Relaxed structures from a DFT study of an O vacancy near the interface of amorphous Al2O3 on β-Ga2O3(-201)

They can include metastable forms and reference structures, such as a clean host or a free molecule. Learned potentials proposed many of the starting structures, and made any amorphous part.

A reaction's end (Al48Ga60HO161, charge +1), relaxed in r2SCAN:
270
Lattice="10.5862 0 0 0.3246 10.5813 0 0 0 25.3893" pbc="T T T"
Al 0.47 9.927 0.034
Ga 5.977 8.674 0.126
Ga 3.687 6.652 0.221
Ga 9.886 2.251 0.35
Ga 7.837 0.138 0.426
Ga 1.698 4.231 0.44
O 3.385 4.851 0.824
O 5.454 6.938 0.792
O 7.609 9.071 1.042
O 0.991 2.669 1.088
O 0.405 5.51 1.075
O 4.769 9.947 1.105
O 9.598 0.466 1.184
O 3.887 1.907 1.236
O 6.211 4.011 1.154
O 8.394 6.129 1.163
O 6.655 1.427 1.263
O 2.616 7.686 1.286
O 10.494 8.487 1.314
O 1.855 10.425 1.317
O 8.822 3.381 1.413
Ga 6.465 5.877 2.02
Ga 4.347 3.756 2.084
Ga 2.084 1.597 2.23
Ga 1.044 7.18 2.243
Ga 8.697 8.019 2.186
Ga 3.219 9.271 2.163
Ga 5.074 0.788 2.415
Ga 7.275 2.893 2.475
Ga 9.389 4.941 2.477
Ga 10.848 10.109 2.632
O 4.946 5.303 3.131
O 2.771 3.203 3.169
O 7.129 7.354 3.162
O 3.322 0.383 3.298
O 5.51 2.523 3.331
O 9.899 6.712 3.259
O 7.669 4.635 3.352
O 2.074 6.028 3.433
O 4.289 8.188 3.422
O 1.494 8.828 3.41
O 0.636 1.073 3.495
O 9.266 9.443 3.461
O 6.458 10.256 3.515
O 8.327 1.766 3.603
O 10.524 3.928 3.577
Ga 3.788 6.493 3.947
Ga 5.992 8.533 4.008
Ga 10.013 2.261 4.146
Ga 1.665 4.353 4.068
Ga 7.799 0.099 4.153
Ga 3.192 0.528 5.149
Ga 9.75 6.89 5.125
Ga 5.375 2.657 5.184
Ga 7.555 4.778 5.195
Ga 1.38 8.958 5.245
O 4.889 0.972 5.725
O 9.256 5.219 5.734
O 7.067 3.096 5.757
O 0.84 7.288 5.751
O 3.059 9.447 5.764
O 4.214 3.848 5.93
O 1.486 4.491 5.936
O 6.405 5.971 5.938
O 3.659 6.614 5.861
O 8.605 8.069 5.941
O 5.858 8.721 5.895
O 7.688 0.271 5.996
O 2.061 1.719 5.969
O 9.868 2.397 5.998
O 10.794 10.172 5.986
Ga 4.841 5.393 6.921
Ga 1.895 6.238 6.949
Ga 7.047 7.505 6.939
Ga 4.098 8.358 6.932
Ga 0.502 1.14 6.979
Ga 8.105 2.036 7.003
Ga 2.676 3.259 6.965
Ga 10.286 4.149 6.976
Ga 9.23 9.597 6.977
Ga 6.254 10.494 6.966
O 9.319 0.789 8.007
O 6.553 1.452 8.016
O 0.912 2.904 7.996
O 8.728 3.58 8.021
O 3.097 5.029 7.98
O 0.347 5.658 8.016
O 5.274 7.134 7.965
O 2.528 7.781 7.963
O 7.459 9.245 7.984
O 4.718 9.895 7.986
O 1.526 0.085 8.245
O 3.712 2.203 8.212
O 5.868 4.334 8.196
O 8.076 6.452 8.201
O 10.264 8.539 8.223
Ga 3.239 0.512 8.749
Ga 7.554 4.788 8.743
Ga 5.398 2.655 8.771
Ga 9.774 6.86 8.774
Ga 1.381 8.966 8.761
Ga 0.794 3.046 9.841
Ga 2.966 5.167 9.839
Ga 5.158 7.274 9.822
Ga 7.342 9.385 9.837
Ga 9.203 0.91 9.851
O 2.483 3.486 10.411
O 4.651 5.612 10.426
O 6.846 7.712 10.414
O 9.031 9.821 10.424
O 0.281 1.393 10.471
O 5.865 0.013 10.611
O 3.115 0.654 10.621
O 5.294 2.788 10.64
O 7.44 4.926 10.62
O 9.657 6.996 10.646
O 3.996 8.458 10.609
O 1.246 9.099 10.631
O 8.074 2.11 10.678
O 10.222 4.214 10.67
O 1.815 6.344 10.669
Ga 1.367 0.273 11.606
Ga 6.475 1.544 11.647
Ga 3.536 2.421 11.639
Ga 8.609 3.721 11.56
Ga 10.081 8.736 11.648
Ga 4.643 9.995 11.612
Ga 5.673 4.552 11.678
Ga 0.249 5.78 11.685
Ga 7.873 6.664 11.68
Ga 2.453 7.881 11.652
O 1.975 1.814 12.638
O 10.712 10.306 12.623
O 4.725 1.184 12.701
O 6.92 3.312 12.701
O 4.12 3.966 12.66
O 9.101 5.42 12.73
O 6.318 6.078 12.686
O 8.525 8.185 12.662
O 2.866 9.618 12.662
O 0.667 7.54 12.785
O 5.678 8.926 12.825
O 7.515 0.459 12.852
O 1.293 4.695 12.87
O 3.458 6.868 12.947
O 9.625 2.693 13.061
Ga 9.209 0.833 13.387
Ga 0.915 3.023 13.444
Ga 7.357 9.353 13.416
Ga 2.976 5.176 13.451
Ga 5.161 7.284 13.453
H 9.15 3.206 13.858
Al 2.787 9.717 14.434
Al 4.672 1.212 14.505
Al 6.874 3.439 14.517
Al 9.065 5.469 14.569
Al 0.536 7.622 14.605
O 4.444 10.154 14.923
O 6.296 1.788 14.968
O 10.722 5.95 15.111
O 1.304 0.237 15.167
O 9.124 0.98 15.207
O 5.631 4.556 15.207
O 2.146 8.224 15.155
O 0.754 2.886 15.26
O 2.855 5.04 15.256
O 7.995 6.698 15.304
O 5.328 7.391 15.301
O 7.274 9.505 15.258
O 3.53 2.308 15.351
O 9.975 8.757 15.413
Al 6.417 6.086 15.915
Al 1.912 1.685 16.025
Al 7.288 0.716 16.117
Al 4.052 3.904 16.103
Al 5.559 9.067 16.154
Al 10.511 10.332 16.202
Al 9.751 2.654 16.344
Al 1.351 5.155 16.446
Al 8.442 8.276 16.415
O 7.987 2.438 16.891
O 5.63 0.154 17.026
Al 2.347 8.292 16.962
O 0.116 1.337 17.182
O 10.478 4.153 17.204
O 3.952 9.046 17.247
O 1.496 6.77 17.335
O 6.745 8.096 17.339
O 8.699 10.284 17.261
O 2.649 4.162 17.425
O 6.948 5.264 17.375
O 1.043 9.436 17.466
O 2.616 1.02 17.565
O 5.102 3.523 17.657
O 9.309 7.2 17.702
Al 4.107 0.129 17.923
Al 6.986 3.434 18.057
Al 1.104 0.39 18.32
Al 8.22 5.945 18.369
Al 3.813 4.104 18.726
Al 0.336 7.421 18.698
Al 7.796 0.471 18.88
Al 10.217 4.103 18.954
O 8.464 4.253 18.982
O 6.667 1.896 19.095
Al 6.618 8.245 19.124
O 10.704 5.744 19.56
O 2.102 7.884 19.619
O 4.404 0.426 19.662
O 4.179 5.551 19.655
O 7.48 6.787 19.727
O 4.915 8.329 19.709
O 7.543 9.592 19.742
O 9.155 0.661 19.918
O 0.472 2.858 19.864
O 10.304 8.571 19.935
O 1.185 0.145 19.984
O 3.498 2.916 19.992
Al 3.607 7.16 20.124
Al 5.253 2.053 20.254
Al 1.954 3.052 20.825
Al 4.424 9.702 20.805
Al 10.542 1.253 20.929
O 5.836 3.701 20.94
Al 1.238 9.073 20.878
Al 9.072 9.571 20.907
Al 5.042 5.278 21.33
Al 0.338 5.812 21.314
Al 7.995 6.474 21.405
O 1.677 4.648 21.667
O 9.254 5.218 21.836
O 4.096 6.838 21.803
O 2.928 9.402 21.775
O 8.657 8.006 21.941
O 10.614 10.214 21.943
O 5.434 1.455 21.952
O 1.581 1.809 21.962
O 0.919 7.318 22.005
O 6.414 6.217 22.08
O 5.558 9.295 22.086
O 9.506 2.19 22.244
O 8.157 10.525 22.331
O 4.298 4.373 22.741
Al 6.171 0.048 22.752
Al 5.623 3.111 22.75
Al 5.491 7.621 22.834
Al 8.903 3.717 22.902
Al 9.268 0.631 23.233
Al 2.665 4.743 23.17
O 7.202 3.686 23.483
Al 3.111 9.394 23.568
Al 1.746 1.706 23.688
Al 0.99 7.356 23.744
Al 8.633 8.271 23.693
O 6.924 7.942 24
O 3.063 0.516 24.103
O 2.072 3.395 24.154
O 2.205 6.116 24.215
O 9.877 7.022 24.244
O 4.274 8.14 24.192
O 1.534 8.938 24.27
O 0.245 1.015 24.367
O 5.28 2.398 24.396
O 9.763 4.129 24.414
O 9.419 9.711 24.416
O 6.204 10.481 24.505
O 8.266 1.659 24.68
Al 4.496 0.959 25.147
Al 6.823 2.869 25.143
Al 9.589 5.641 25.302

A reaction's end (Al48Ga60HO161, charge +1), relaxed in r2SCAN:
270
Lattice="10.5862 0 0 0.3246 10.5813 0 0 0 25.3893" pbc="T T T"
Al 0.463 9.933 0.034
Ga 5.966 8.683 0.13
Ga 3.681 6.656 0.225
Ga 7.833 0.145 0.429
Ga 9.88 2.256 0.352
Ga 1.697 4.232 0.446
O 3.386 4.852 0.816
O 5.45 6.942 0.785
O 7.609 9.072 1.028
O 0.991 2.666 1.08
O 6.209 4.015 1.149
O 0.406 5.511 1.073
O 4.763 9.951 1.101
O 9.593 0.471 1.179
O 3.885 1.911 1.233
O 8.391 6.133 1.165
O 6.65 1.434 1.255
O 2.608 7.693 1.281
O 10.491 8.492 1.311
O 1.85 10.428 1.313
O 8.82 3.388 1.411
Ga 6.462 5.883 2.02
Ga 4.345 3.759 2.087
Ga 2.08 1.599 2.232
Ga 1.043 7.184 2.248
Ga 8.694 8.023 2.188
Ga 3.214 9.273 2.168
Ga 5.071 0.791 2.417
Ga 7.274 2.897 2.476
Ga 9.386 4.945 2.485
Ga 10.846 10.111 2.633
O 4.945 5.307 3.125
O 2.768 3.208 3.16
O 7.125 7.36 3.155
O 3.321 0.384 3.296
O 5.51 2.524 3.33
O 9.9 6.714 3.26
O 7.668 4.636 3.356
O 2.079 6.028 3.427
O 4.292 8.186 3.416
O 1.495 8.83 3.408
O 0.633 1.075 3.489
O 9.262 9.446 3.455
O 6.46 10.254 3.505
O 8.329 1.764 3.596
O 10.528 3.927 3.572
Ga 3.791 6.493 3.956
Ga 5.991 8.534 4.014
Ga 10.013 2.262 4.149
Ga 1.666 4.355 4.07
Ga 7.797 0.101 4.156
Ga 9.762 6.883 5.132
Ga 3.202 0.523 5.153
Ga 5.386 2.649 5.189
Ga 7.565 4.769 5.205
Ga 1.391 8.954 5.249
O 4.903 0.961 5.718
O 9.27 5.208 5.729
O 0.857 7.28 5.744
O 7.081 3.083 5.753
O 3.075 9.436 5.755
O 4.231 3.844 5.936
O 1.5 4.488 5.935
O 6.415 5.965 5.941
O 3.673 6.607 5.865
O 8.617 8.058 5.948
O 5.87 8.713 5.898
O 7.695 0.261 5.998
O 2.07 1.717 5.963
O 9.877 2.39 5.998
O 10.803 10.167 5.983
Ga 4.86 5.384 6.936
Ga 4.109 8.353 6.938
Ga 0.513 1.135 6.981
Ga 8.115 2.028 7.011
Ga 2.689 3.254 6.968
Ga 10.297 4.144 6.982
Ga 1.909 6.233 6.953
Ga 7.061 7.491 6.952
Ga 9.242 9.59 6.982
Ga 6.264 10.485 6.971
O 9.328 0.778 8.006
O 6.559 1.443 8.013
O 0.928 2.9 7.991
O 8.742 3.57 8.019
O 3.115 5.024 7.984
O 0.36 5.657 8.008
O 5.288 7.127 7.971
O 2.538 7.779 7.96
O 7.47 9.231 7.989
O 4.729 9.891 7.985
O 1.547 0.073 8.228
O 3.728 2.196 8.209
O 5.896 4.326 8.21
O 8.089 6.43 8.216
O 10.276 8.53 8.225
Ga 3.251 0.508 8.755
Ga 5.412 2.649 8.779
Ga 7.583 4.764 8.79
Ga 9.787 6.849 8.782
Ga 1.392 8.963 8.765
Ga 0.803 3.046 9.842
Ga 2.988 5.156 9.847
Ga 5.181 7.258 9.832
Ga 7.36 9.365 9.844
Ga 9.211 0.91 9.856
O 0.312 1.37 10.43
O 2.498 3.476 10.412
O 4.676 5.597 10.436
O 6.866 7.692 10.431
O 9.044 9.816 10.431
O 3.14 0.646 10.624
O 5.304 2.775 10.647
O 10.232 4.231 10.639
O 4.016 8.445 10.609
O 1.262 9.099 10.631
O 6.207 10.572 10.622
O 8.063 2.106 10.652
O 7.477 4.893 10.663
O 1.834 6.345 10.656
O 9.672 6.991 10.652
Ga 1.367 0.279 11.617
Ga 6.494 1.533 11.642
Ga 8.677 3.663 11.648
Ga 2.466 7.877 11.644
Ga 4.653 9.985 11.61
Ga 3.552 2.414 11.651
Ga 5.705 4.531 11.687
Ga 0.266 5.772 11.672
Ga 7.902 6.626 11.693
Ga 10.097 8.739 11.655
O 2.009 1.803 12.645
O 10.716 10.294 12.644
O 4.763 1.185 12.722
O 6.929 3.289 12.722
O 4.141 3.961 12.667
O 6.338 6.061 12.709
O 8.546 8.162 12.67
O 2.886 9.616 12.655
O 9.124 5.405 12.758
O 0.684 7.541 12.775
O 5.68 8.919 12.839
O 7.516 0.46 12.877
O 9.7 2.618 12.903
O 1.307 4.7 12.854
O 3.464 6.863 12.946
Ga 0.847 3.014 13.343
Ga 9.225 0.91 13.351
Ga 2.981 5.163 13.441
Ga 5.169 7.268 13.446
Ga 7.375 9.342 13.375
Al 2.799 9.736 14.416
Al 4.718 1.228 14.517
Al 6.932 3.454 14.511
Al 9.084 5.417 14.592
Al 0.533 7.638 14.582
O 4.455 10.17 14.935
O 6.353 1.803 15.062
O 10.74 5.972 15.113
O 2.139 8.252 15.144
O 1.315 0.261 15.152
O 9.096 1.01 15.209
O 0.825 2.924 15.196
O 5.65 4.54 15.228
O 7.278 9.458 15.24
O 2.886 5.078 15.256
O 8.017 6.682 15.325
O 5.337 7.37 15.303
O 3.581 2.326 15.361
O 9.975 8.776 15.42
Al 6.432 6.064 15.91
Al 7.263 0.55 16.046
Al 1.952 1.716 15.983
Al 4.067 3.933 16.099
Al 9.858 2.766 16.176
Al 5.539 9.03 16.154
Al 10.543 10.377 16.151
Al 1.379 5.202 16.424
Al 8.457 8.217 16.384
Al 2.328 8.325 16.943
O 5.632 0.111 17.029
O 0.117 1.402 17.136
O 8.181 2.532 17.105
O 10.518 4.202 17.181
O 3.941 9.042 17.243
O 1.505 6.804 17.341
O 6.751 8.085 17.343
O 8.654 10.345 17.29
O 2.653 4.182 17.412
O 6.94 5.287 17.417
O 1.039 9.487 17.446
O 2.623 1.042 17.543
O 5.099 3.561 17.697
O 9.321 7.214 17.708
Al 4.095 0.123 17.903
H 8.636 2.121 17.864
Al 6.919 3.547 18.178
Al 1.093 0.448 18.289
Al 8.233 5.98 18.385
Al 3.78 4.125 18.734
Al 0.345 7.445 18.709
Al 7.697 0.409 18.911
Al 10.24 4.148 18.929
O 8.48 4.299 19.024
O 6.643 1.909 19.078
Al 6.583 8.223 19.124
O 4.39 0.432 19.645
O 10.715 5.772 19.564
O 2.074 7.918 19.624
O 4.14 5.571 19.66
O 7.469 6.794 19.741
O 4.886 8.333 19.706
O 0.452 2.88 19.847
O 7.492 9.56 19.784
O 9.091 0.695 19.89
O 10.279 8.595 19.932
O 1.14 0.185 19.955
O 3.468 2.924 19.988
Al 3.569 7.179 20.134
Al 5.211 2.065 20.241
Al 1.926 3.06 20.828
Al 4.409 9.713 20.798
Al 10.494 1.275 20.906
O 5.821 3.724 20.893
Al 1.216 9.114 20.866
Al 9.049 9.568 20.927
Al 5.021 5.297 21.323
Al 0.325 5.826 21.322
Al 7.98 6.484 21.42
O 1.66 4.657 21.668
O 9.242 5.233 21.84
O 4.075 6.853 21.807
O 2.907 9.43 21.762
O 5.42 1.472 21.933
O 10.586 10.238 21.921
O 1.552 1.817 21.957
O 0.904 7.332 22.007
O 8.647 8.013 21.956
O 6.393 6.228 22.079
O 5.537 9.31 22.082
O 9.482 2.204 22.231
O 8.139 10.543 22.324
Al 6.153 0.063 22.749
Al 5.613 3.12 22.741
O 4.285 4.372 22.718
Al 5.473 7.636 22.838
Al 8.891 3.729 22.901
Al 9.25 0.648 23.234
Al 2.655 4.75 23.169
O 7.187 3.695 23.469
Al 3.099 9.407 23.561
Al 1.732 1.716 23.683
Al 0.982 7.364 23.746
Al 8.623 8.271 23.712
O 6.909 7.951 23.998
O 3.052 0.529 24.095
O 2.065 3.402 24.149
O 2.202 6.125 24.209
O 4.261 8.155 24.188
O 9.87 7.026 24.251
O 1.522 8.951 24.261
O 0.231 1.024 24.358
O 5.27 2.404 24.385
O 9.752 4.135 24.409
O 9.411 9.721 24.407
O 6.189 10.49 24.497
O 8.256 1.667 24.673
Al 4.485 0.965 25.145
Al 6.811 2.873 25.141
Al 9.586 5.641 25.308

A reaction's end (Al48Ga60HO161, charge +1), relaxed in r2SCAN:
270
Lattice="10.5862 0 0 0.3246 10.5813 0 0 0 25.3893" pbc="T T T"
Al 0.47 9.925 0.034
Ga 5.976 8.674 0.127
Ga 3.687 6.651 0.223
Ga 7.837 0.138 0.427
Ga 9.886 2.25 0.351
Ga 1.697 4.231 0.438
O 3.386 4.849 0.82
O 5.455 6.937 0.79
O 7.61 9.07 1.039
O 0.993 2.667 1.084
O 0.406 5.51 1.073
O 4.768 9.947 1.103
O 9.598 0.465 1.182
O 3.888 1.907 1.235
O 6.211 4.011 1.154
O 8.395 6.129 1.164
O 6.656 1.428 1.26
O 2.615 7.686 1.285
O 10.494 8.487 1.313
O 1.855 10.424 1.316
O 8.822 3.382 1.411
Ga 6.464 5.878 2.023
Ga 4.346 3.756 2.086
Ga 2.084 1.597 2.23
Ga 1.045 7.18 2.245
Ga 8.697 8.018 2.188
Ga 3.219 9.271 2.166
Ga 5.074 0.788 2.417
Ga 7.276 2.893 2.476
Ga 9.388 4.941 2.479
Ga 10.848 10.108 2.632
O 4.945 5.303 3.131
O 2.771 3.204 3.167
O 7.128 7.355 3.162
O 3.322 0.382 3.297
O 5.51 2.522 3.332
O 9.899 6.711 3.26
O 7.669 4.635 3.355
O 2.076 6.027 3.432
O 4.29 8.186 3.421
O 1.494 8.828 3.409
O 0.635 1.073 3.493
O 9.265 9.442 3.461
O 6.459 10.254 3.513
O 8.328 1.764 3.602
O 10.525 3.926 3.576
Ga 3.789 6.492 3.953
Ga 5.992 8.533 4.012
Ga 10.013 2.26 4.149
Ga 1.665 4.353 4.069
Ga 7.799 0.099 4.155
Ga 9.752 6.888 5.128
Ga 3.191 0.528 5.151
Ga 5.377 2.654 5.187
Ga 7.558 4.775 5.201
Ga 1.38 8.959 5.246
O 4.89 0.969 5.723
O 9.259 5.216 5.734
O 0.843 7.287 5.75
O 7.07 3.092 5.757
O 3.061 9.444 5.76
O 4.221 3.846 5.939
O 1.49 4.492 5.937
O 6.407 5.969 5.942
O 3.662 6.612 5.865
O 8.607 8.063 5.949
O 5.86 8.718 5.898
O 7.686 0.268 5.998
O 2.061 1.72 5.969
O 9.87 2.395 6
O 10.793 10.172 5.986
Ga 4.848 5.389 6.931
Ga 7.05 7.498 6.949
Ga 4.096 8.359 6.934
Ga 0.503 1.14 6.983
Ga 8.105 2.033 7.007
Ga 2.678 3.258 6.969
Ga 10.289 4.149 6.98
Ga 1.898 6.239 6.95
Ga 9.231 9.596 6.981
Ga 6.252 10.491 6.968
O 9.315 0.785 8.008
O 6.549 1.449 8.015
O 0.916 2.906 7.997
O 8.733 3.575 8.021
O 3.102 5.029 7.982
O 0.35 5.662 8.014
O 5.273 7.133 7.967
O 2.527 7.783 7.966
O 7.457 9.24 7.985
O 4.716 9.896 7.989
O 1.53 0.08 8.237
O 3.713 2.203 8.217
O 5.881 4.334 8.212
O 8.076 6.44 8.218
O 10.263 8.539 8.227
Ga 3.236 0.514 8.758
Ga 5.399 2.655 8.777
Ga 7.571 4.771 8.78
Ga 9.775 6.859 8.778
Ga 1.379 8.968 8.769
Ga 0.784 3.055 9.845
Ga 2.966 5.168 9.839
Ga 5.151 7.279 9.821
Ga 7.338 9.386 9.836
Ga 9.191 0.919 9.855
O 0.283 1.388 10.445
O 2.476 3.493 10.418
O 4.651 5.616 10.43
O 6.839 7.712 10.415
O 9.021 9.826 10.431
O 5.853 0.009 10.606
O 3.106 0.658 10.628
O 5.287 2.791 10.648
O 10.212 4.239 10.647
O 3.991 8.46 10.613
O 1.24 9.105 10.638
O 8.043 2.119 10.656
O 7.461 4.906 10.656
O 1.818 6.353 10.663
O 9.656 7.003 10.652
Ga 1.345 0.293 11.626
Ga 6.469 1.537 11.631
Ga 8.655 3.671 11.64
Ga 4.632 10 11.612
Ga 3.517 2.427 11.655
Ga 5.68 4.553 11.666
Ga 0.256 5.779 11.664
Ga 7.87 6.657 11.66
Ga 2.446 7.889 11.653
Ga 10.075 8.753 11.662
O 10.693 10.313 12.639
O 4.716 1.187 12.702
O 1.966 1.828 12.657
O 6.901 3.325 12.72
O 4.128 3.969 12.675
O 9.096 5.444 12.74
O 6.32 6.079 12.697
O 8.52 8.176 12.672
O 2.861 9.623 12.665
O 0.67 7.552 12.791
O 5.674 8.936 12.829
O 7.503 0.477 12.857
O 1.272 4.701 12.872
O 3.449 6.863 12.947
O 9.635 2.671 12.963
Ga 9.206 0.929 13.355
Ga 0.802 3.021 13.403
Ga 2.955 5.166 13.445
Ga 5.153 7.288 13.443
Ga 7.362 9.368 13.406
Al 2.785 9.723 14.431
Al 4.647 1.213 14.497
Al 6.717 3.439 14.475
Al 9.079 5.667 14.502
Al 0.563 7.654 14.602
H 8.29 4.154 14.888
O 4.433 10.165 14.93
O 6.263 1.799 14.974
O 10.71 5.987 15.11
O 1.301 0.236 15.172
O 9.125 0.988 15.206
O 5.603 4.603 15.221
O 2.163 8.231 15.163
O 3.527 2.326 15.349
O 0.728 2.881 15.251
O 2.831 5.049 15.257
O 7.966 6.757 15.304
O 5.303 7.419 15.297
O 7.27 9.527 15.254
O 9.98 8.765 15.412
Al 6.397 6.148 15.948
Al 1.914 1.699 16.004
Al 7.298 0.724 16.095
Al 4.028 3.925 16.11
Al 5.551 9.088 16.146
Al 10.537 10.337 16.17
Al 9.783 2.607 16.353
Al 1.345 5.157 16.447
Al 8.44 8.326 16.43
O 7.996 2.488 16.831
O 5.629 0.164 17.021
Al 2.357 8.289 16.97
O 0.113 1.317 17.197
O 10.465 4.151 17.187
O 1.494 6.77 17.331
O 6.729 8.089 17.331
O 3.954 9.056 17.254
O 8.682 10.284 17.259
O 2.642 4.169 17.432
O 6.968 5.274 17.358
O 1.047 9.428 17.463
O 2.616 1.03 17.553
O 5.102 3.546 17.651
O 9.305 7.22 17.697
Al 4.109 0.142 17.919
Al 6.994 3.447 18.035
Al 1.117 0.378 18.316
Al 8.232 5.953 18.367
Al 3.814 4.11 18.729
Al 0.336 7.433 18.692
Al 7.788 0.462 18.88
Al 10.216 4.104 18.945
O 8.464 4.255 18.974
O 6.675 1.903 19.067
Al 6.608 8.241 19.123
O 10.695 5.748 19.549
O 2.098 7.885 19.612
O 4.409 0.432 19.658
O 4.178 5.559 19.654
O 7.478 6.786 19.723
O 4.91 8.33 19.711
O 7.535 9.586 19.739
O 9.147 0.66 19.917
O 0.471 2.861 19.855
O 10.301 8.574 19.933
O 1.185 0.145 19.981
O 3.499 2.918 19.987
Al 3.601 7.164 20.131
Al 5.263 2.058 20.245
Al 1.953 3.052 20.82
Al 4.425 9.708 20.803
Al 10.538 1.254 20.924
O 5.84 3.704 20.932
Al 1.234 9.074 20.879
Al 9.069 9.571 20.909
Al 5.043 5.279 21.329
Al 0.336 5.814 21.306
Al 7.993 6.474 21.403
O 1.676 4.651 21.658
O 9.253 5.218 21.829
O 4.093 6.836 21.807
O 2.928 9.402 21.771
O 5.443 1.456 21.942
O 8.656 8.006 21.939
O 10.614 10.215 21.939
O 1.578 1.811 21.956
O 0.918 7.32 22
O 6.413 6.219 22.076
O 5.557 9.297 22.083
O 9.504 2.19 22.24
O 8.158 10.524 22.329
Al 5.625 3.11 22.747
O 4.297 4.369 22.733
Al 6.172 0.049 22.751
Al 5.49 7.624 22.835
Al 8.903 3.718 22.901
Al 9.268 0.632 23.233
Al 2.664 4.744 23.164
O 7.201 3.687 23.48
Al 3.111 9.395 23.567
Al 1.745 1.707 23.684
Al 0.989 7.355 23.741
Al 8.633 8.27 23.693
O 6.923 7.943 23.998
O 3.063 0.518 24.099
O 2.071 3.396 24.148
O 2.205 6.116 24.209
O 9.877 7.021 24.241
O 4.274 8.142 24.191
O 1.533 8.938 24.266
O 0.245 1.014 24.363
O 5.28 2.397 24.392
O 9.762 4.131 24.411
O 9.42 9.711 24.414
O 6.203 10.481 24.503
O 8.266 1.659 24.677
Al 4.496 0.958 25.147
Al 6.822 2.869 25.143
Al 9.589 5.641 25.303
